Relaxed surfaces of K2B4N5H (Pnma)

Miller indices refer to the conventional cell with roughly a = 4.4 Å, b = 5.0 Å, c = 30.0 Å. A slab's termination, or an adsorbate's site, needn't be the most stable one. Unless it was free, the lattice is the bulk crystal's, which may come from another functional.

A (011) slab (32 B, 8 H, 16 K and 40 N atoms), relaxed in r2SCAN with the first 32 atoms held:
96
Lattice="4.423 0 0 0 29.313 0 0 0 24.3449" pbc="T T F"
N 1.378 5.614 10.174
B 2.872 5.618 10.174
N 0.834 20.271 10.174
B 3.762 20.275 10.174
B 0.564 4.322 10.407
N 3.567 4.424 10.389
B 1.647 18.978 10.407
N 3.068 19.08 10.389
N 1.217 3.064 10.633
H 2.205 3.359 10.58
N 0.995 17.721 10.633
H 0.007 18.016 10.58
K 3.477 1.529 10.909
K 3.157 16.186 10.909
K 0.059 13.151 11.456
K 2.152 27.807 11.456
K 2.271 5.183 12.889
K 4.364 19.84 12.889
K 0.946 2.148 13.435
K 1.266 16.805 13.435
N 3.206 0.613 13.712
N 3.428 15.27 13.712
H 2.218 0.318 13.765
H 4.416 14.975 13.765
B 2.776 14.012 13.938
B 3.859 28.669 13.938
N 1.355 13.91 13.956
N 0.856 28.567 13.956
B 0.661 12.716 14.171
N 3.589 12.72 14.171
B 1.551 27.373 14.171
N 3.046 27.376 14.171
K 1.27 14.314 6.873
K 0.941 28.971 6.873
K 2.753 2.967 8.349
K 3.882 17.623 8.349
N 3.424 14.415 8.57
N 3.21 29.072 8.57
H 0.001 14.255 8.755
H 2.21 28.912 8.755
B 2.823 13.118 8.878
B 3.811 27.774 8.878
B 0.689 11.813 9.047
N 1.407 13.018 8.988
B 1.523 26.469 9.047
N 0.805 27.674 8.988
N 3.624 11.829 9.075
N 3.01 26.486 9.075
N 1.41 10.538 9.217
B 2.881 10.585 9.24
N 0.801 25.194 9.217
B 3.754 25.241 9.24
B 0.665 9.319 9.449
N 3.617 9.335 9.449
B 1.546 23.975 9.449
N 3.017 23.991 9.449
N 1.4 8.086 9.689
B 2.871 8.107 9.695
N 0.812 22.742 9.689
B 3.764 22.763 9.695
B 0.652 6.85 9.939
N 3.604 6.884 9.947
B 1.56 21.507 9.939
N 3.031 21.54 9.947
N 1.392 11.45 14.398
B 2.863 11.484 14.406
N 0.819 26.107 14.398
B 3.771 26.14 14.406
B 0.659 10.228 14.65
B 1.552 24.884 14.65
N 3.611 10.248 14.656
N 3.023 24.905 14.656
N 1.406 8.999 14.896
B 2.877 9.015 14.896
N 0.806 23.656 14.896
B 3.758 23.672 14.896
B 0.669 7.75 15.105
N 3.622 7.796 15.128
B 1.542 22.406 15.105
N 3.013 22.453 15.128
N 1.413 6.505 15.27
B 2.9 6.521 15.298
N 0.799 21.162 15.27
B 3.734 21.178 15.298
N 3.618 5.317 15.357
N 3.016 19.973 15.357
B 0.612 5.216 15.467
B 1.6 19.873 15.467
H 2.213 4.079 15.59
H 4.422 18.735 15.59
N 1.213 3.919 15.775
N 0.999 18.575 15.775
K 1.67 0.711 15.996
K 0.541 15.367 15.996
K 3.482 4.02 17.472
K 3.153 18.676 17.472

A (001) slab (16 B, 4 H, 8 K and 20 N atoms), relaxed in r2SCAN:
48
Lattice="4.423 0 0 0 5.1914 0 0 0 44.5713" pbc="T T F"
K 0.851 1.298 8.013
N 3.169 1.298 9.366
H 2.196 1.298 9.703
B 3.85 1.298 10.634
N 0.846 1.298 10.728
K 2.325 3.894 10.759
B 1.55 1.298 11.942
N 3.043 1.298 11.936
N 0.825 1.298 13.219
B 3.779 1.298 13.189
N 3.036 1.298 14.443
B 1.566 1.298 14.46
N 0.824 1.298 15.707
B 3.778 1.298 15.691
N 3.037 1.298 16.931
B 1.567 1.298 16.965
N 0.833 1.298 18.217
B 3.761 1.298 18.214
K 4.364 3.894 19.123
N 3.066 1.298 19.427
B 1.646 1.298 19.531
H 0.006 1.298 20.508
N 0.993 1.298 20.808
K 1.265 3.894 22.204
K 3.158 1.298 22.367
N 3.43 3.894 23.763
H 4.417 3.894 24.064
B 2.777 3.894 25.041
N 1.357 3.894 25.145
K 0.059 1.298 25.448
B 0.662 3.894 26.358
N 3.59 3.894 26.354
N 1.386 3.894 27.641
B 2.856 3.894 27.607
B 0.645 3.894 28.881
N 3.599 3.894 28.864
N 1.388 3.894 30.128
B 2.857 3.894 30.111
B 0.644 3.894 31.382
N 3.598 3.894 31.352
N 1.38 3.894 32.636
B 2.873 3.894 32.629
K 2.098 1.298 33.813
N 3.577 3.894 33.844
B 0.573 3.894 33.937
H 2.228 3.894 34.868
N 1.254 3.894 35.205
K 3.572 3.894 36.558
